Relaxed surfaces of Fe13Si4Cu2 (Cmmm)

Miller indices refer to the conventional cell with roughly a = 4.0 Å, b = 53.6 Å, c = 4.0 Å. A slab's termination, or an adsorbate's site, needn't be the most stable one. Unless it was free, the lattice is the bulk crystal's, which may come from another functional.

A (010) slab (4 Cu, 26 Fe and 8 Si atoms, net moment 51 μB), relaxed in RPBE with the first 32 atoms held:
38
Lattice="4.0142 0 0 0 4.0143 0 0 0 39.8916" pbc="T T F"
Fe 2.007 0 5.802
Si 0 2.007 5.915
Fe 0 0 7.181
Fe 2.007 2.007 7.181
Si 2.007 0 8.647
Fe 0 2.007 8.624
Fe 0 0 10.03
Fe 2.007 2.007 10.031
Fe 2.007 0 11.448
Si 0 2.007 11.444
Fe 0 0 12.846
Fe 2.007 2.007 12.846
Si 2.007 0 14.252
Fe 0 2.007 14.263
Fe 0 0 15.684
Fe 2.007 2.007 15.684
Fe 2.007 0 17.126
Fe 0 2.007 17.126
Fe 0 0 18.568
Fe 2.007 2.007 18.569
Si 2.007 0 20.001
Fe 0 2.007 19.99
Fe 0 0 21.406
Fe 2.007 2.007 21.407
Fe 2.007 0 22.804
Si 0 2.007 22.809
Fe 0 0 24.222
Fe 2.007 2.007 24.222
Si 2.007 0 25.614
Fe 0 2.007 25.624
Fe 0 0 27.07
Fe 2.007 2.007 27.074
Fe 2.007 0 28.433
Si 0 2.007 28.418
Cu 0 0 30.006
Cu 2.007 2.007 30.007
Cu 2.007 0 31.522
Cu 0 2.007 31.536

A (010) slab with H added as an adsorbate (8 Cu, 52 Fe, 1 H and 16 Si atoms, net moment 102 μB), relaxed in RPBE with the first 64 atoms held:
77
Lattice="4.0142 4.0143 0 -4.0142 4.0143 0 0 0 39.8916" pbc="T T F"
Cu 0 2.007 5.861
Cu -2.007 4.014 5.874
Cu 2.007 4.014 5.874
Cu 0 6.022 5.861
Cu 0 0 7.389
Cu -2.007 2.007 7.39
Cu 2.007 2.007 7.39
Cu 0 4.014 7.389
Si 0 2.007 8.981
Fe -2.007 4.014 8.959
Fe 2.007 4.014 8.959
Si 0 6.022 8.981
Fe 0 0 10.322
Fe -2.007 2.007 10.317
Fe 2.007 2.007 10.317
Fe 0 4.014 10.322
Fe 0 2.007 11.768
Si -2.007 4.014 11.778
Si 2.007 4.014 11.778
Fe 0 6.022 11.768
Fe 0 0 13.169
Fe -2.007 2.007 13.17
Fe 2.007 2.007 13.17
Fe 0 4.014 13.169
Si 0 2.007 14.583
Fe -2.007 4.014 14.587
Fe 2.007 4.014 14.587
Si 0 6.022 14.583
Fe 0 0 15.985
Fe -2.007 2.007 15.985
Fe 2.007 2.007 15.985
Fe 0 4.014 15.985
Fe 0 2.007 17.402
Si -2.007 4.014 17.391
Si 2.007 4.014 17.391
Fe 0 6.022 17.402
Fe 0 0 18.823
Fe -2.007 2.007 18.823
Fe 2.007 2.007 18.823
Fe 0 4.014 18.823
Fe 0 2.007 20.265
Fe -2.007 4.014 20.265
Fe 2.007 4.014 20.265
Fe 0 6.022 20.265
Fe 0 0 21.708
Fe -2.007 2.007 21.708
Fe 2.007 2.007 21.708
Fe 0 4.014 21.708
Fe 0 2.007 23.129
Si -2.007 4.014 23.14
Si 2.007 4.014 23.14
Fe 0 6.022 23.129
Fe 0 0 24.546
Fe -2.007 2.007 24.546
Fe 2.007 2.007 24.546
Fe 0 4.014 24.546
Si 0 2.007 25.948
Fe -2.007 4.014 25.943
Fe 2.007 4.014 25.943
Si 0 6.022 25.948
Fe 0 0 27.361
Fe -2.007 2.007 27.361
Fe 2.007 2.007 27.361
Fe 0 4.014 27.361
Fe 0 2.007 28.747
Si -2.007 4.014 28.74
Si 2.007 4.014 28.74
Fe 0 6.021 28.769
Fe 0 0.022 30.209
Fe -1.985 2.007 30.209
Fe 1.985 2.007 30.209
Fe 0 3.992 30.209
Si 0 6.022 31.448
Si 0 2.007 31.571
Fe -2.007 4.014 31.564
Fe 2.007 4.014 31.564
H 0 2.008 33.099

A (010) slab with CH3 added as an adsorbate (1 C, 8 Cu, 52 Fe, 3 H and 16 Si atoms, net moment 101.9 μB), relaxed in RPBE with the first 64 atoms held:
80
Lattice="4.0142 4.0143 0 -4.0142 4.0143 0 0 0 39.8916" pbc="T T F"
Cu 0 2.007 5.861
Cu -2.007 4.014 5.874
Cu 2.007 4.014 5.874
Cu 0 6.022 5.861
Cu 0 0 7.389
Cu -2.007 2.007 7.39
Cu 2.007 2.007 7.39
Cu 0 4.014 7.389
Si 0 2.007 8.981
Fe -2.007 4.014 8.959
Fe 2.007 4.014 8.959
Si 0 6.022 8.981
Fe 0 0 10.322
Fe -2.007 2.007 10.317
Fe 2.007 2.007 10.317
Fe 0 4.014 10.322
Fe 0 2.007 11.768
Si -2.007 4.014 11.778
Si 2.007 4.014 11.778
Fe 0 6.022 11.768
Fe 0 0 13.169
Fe -2.007 2.007 13.17
Fe 2.007 2.007 13.17
Fe 0 4.014 13.169
Si 0 2.007 14.583
Fe -2.007 4.014 14.587
Fe 2.007 4.014 14.587
Si 0 6.022 14.583
Fe 0 0 15.985
Fe -2.007 2.007 15.985
Fe 2.007 2.007 15.985
Fe 0 4.014 15.985
Fe 0 2.007 17.402
Si -2.007 4.014 17.391
Si 2.007 4.014 17.391
Fe 0 6.022 17.402
Fe 0 0 18.823
Fe -2.007 2.007 18.823
Fe 2.007 2.007 18.823
Fe 0 4.014 18.823
Fe 0 2.007 20.265
Fe -2.007 4.014 20.265
Fe 2.007 4.014 20.265
Fe 0 6.022 20.265
Fe 0 0 21.708
Fe -2.007 2.007 21.708
Fe 2.007 2.007 21.708
Fe 0 4.014 21.708
Fe 0 2.007 23.129
Si -2.007 4.014 23.14
Si 2.007 4.014 23.14
Fe 0 6.022 23.129
Fe 0 0 24.546
Fe -2.007 2.007 24.546
Fe 2.007 2.007 24.546
Fe 0 4.014 24.546
Si 0 2.007 25.948
Fe -2.007 4.014 25.943
Fe 2.007 4.014 25.943
Si 0 6.022 25.948
Fe 0 0 27.361
Fe -2.007 2.007 27.361
Fe 2.007 2.007 27.361
Fe 0 4.014 27.361
Fe 0 2.007 28.744
Si -2.007 4.015 28.74
Si 2.007 4.014 28.74
Fe 0 6.022 28.77
Fe 0 0.029 30.212
Fe -1.979 2.008 30.211
Fe 1.979 2.008 30.212
Fe 0 3.987 30.211
Si 0 6.022 31.446
Fe -2.008 4.017 31.543
Fe 2.005 4.017 31.543
Si -0.001 2.01 31.612
C -0.007 2.021 33.566
H -0.163 1.007 33.968
H 0.949 2.393 33.967
H -0.809 2.664 33.964

A (010) slab (8 Cu, 52 Fe and 16 Si atoms, net moment 102 μB), relaxed in RPBE with the first 64 atoms held:
76
Lattice="4.0142 4.0143 0 -4.0142 4.0143 0 0 0 39.8916" pbc="T T F"
Cu 0 2.007 5.861
Cu -2.007 4.014 5.874
Cu 2.007 4.014 5.874
Cu 0 6.022 5.861
Cu 0 0 7.389
Cu -2.007 2.007 7.39
Cu 2.007 2.007 7.39
Cu 0 4.014 7.389
Si 0 2.007 8.981
Fe -2.007 4.014 8.959
Fe 2.007 4.014 8.959
Si 0 6.022 8.981
Fe 0 0 10.322
Fe -2.007 2.007 10.317
Fe 2.007 2.007 10.317
Fe 0 4.014 10.322
Fe 0 2.007 11.768
Si -2.007 4.014 11.778
Si 2.007 4.014 11.778
Fe 0 6.022 11.768
Fe 0 0 13.169
Fe -2.007 2.007 13.17
Fe 2.007 2.007 13.17
Fe 0 4.014 13.169
Si 0 2.007 14.583
Fe -2.007 4.014 14.587
Fe 2.007 4.014 14.587
Si 0 6.022 14.583
Fe 0 0 15.985
Fe -2.007 2.007 15.985
Fe 2.007 2.007 15.985
Fe 0 4.014 15.985
Fe 0 2.007 17.402
Si -2.007 4.014 17.391
Si 2.007 4.014 17.391
Fe 0 6.022 17.402
Fe 0 0 18.823
Fe -2.007 2.007 18.823
Fe 2.007 2.007 18.823
Fe 0 4.014 18.823
Fe 0 2.007 20.265
Fe -2.007 4.014 20.265
Fe 2.007 4.014 20.265
Fe 0 6.022 20.265
Fe 0 0 21.708
Fe -2.007 2.007 21.708
Fe 2.007 2.007 21.708
Fe 0 4.014 21.708
Fe 0 2.007 23.129
Si -2.007 4.014 23.14
Si 2.007 4.014 23.14
Fe 0 6.022 23.129
Fe 0 0 24.546
Fe -2.007 2.007 24.546
Fe 2.007 2.007 24.546
Fe 0 4.014 24.546
Si 0 2.007 25.948
Fe -2.007 4.014 25.943
Fe 2.007 4.014 25.943
Si 0 6.022 25.948
Fe 0 0 27.361
Fe -2.007 2.007 27.361
Fe 2.007 2.007 27.361
Fe 0 4.014 27.361
Si -2.007 4.014 28.742
Si 2.007 4.014 28.742
Fe 0 2.007 28.767
Fe 0 6.022 28.767
Fe 0 0 30.215
Fe -2.007 2.007 30.214
Fe 2.007 2.007 30.215
Fe 0 4.014 30.214
Si 0 2.007 31.477
Si 0 6.022 31.474
Fe -2.007 4.014 31.591
Fe 2.007 4.015 31.591
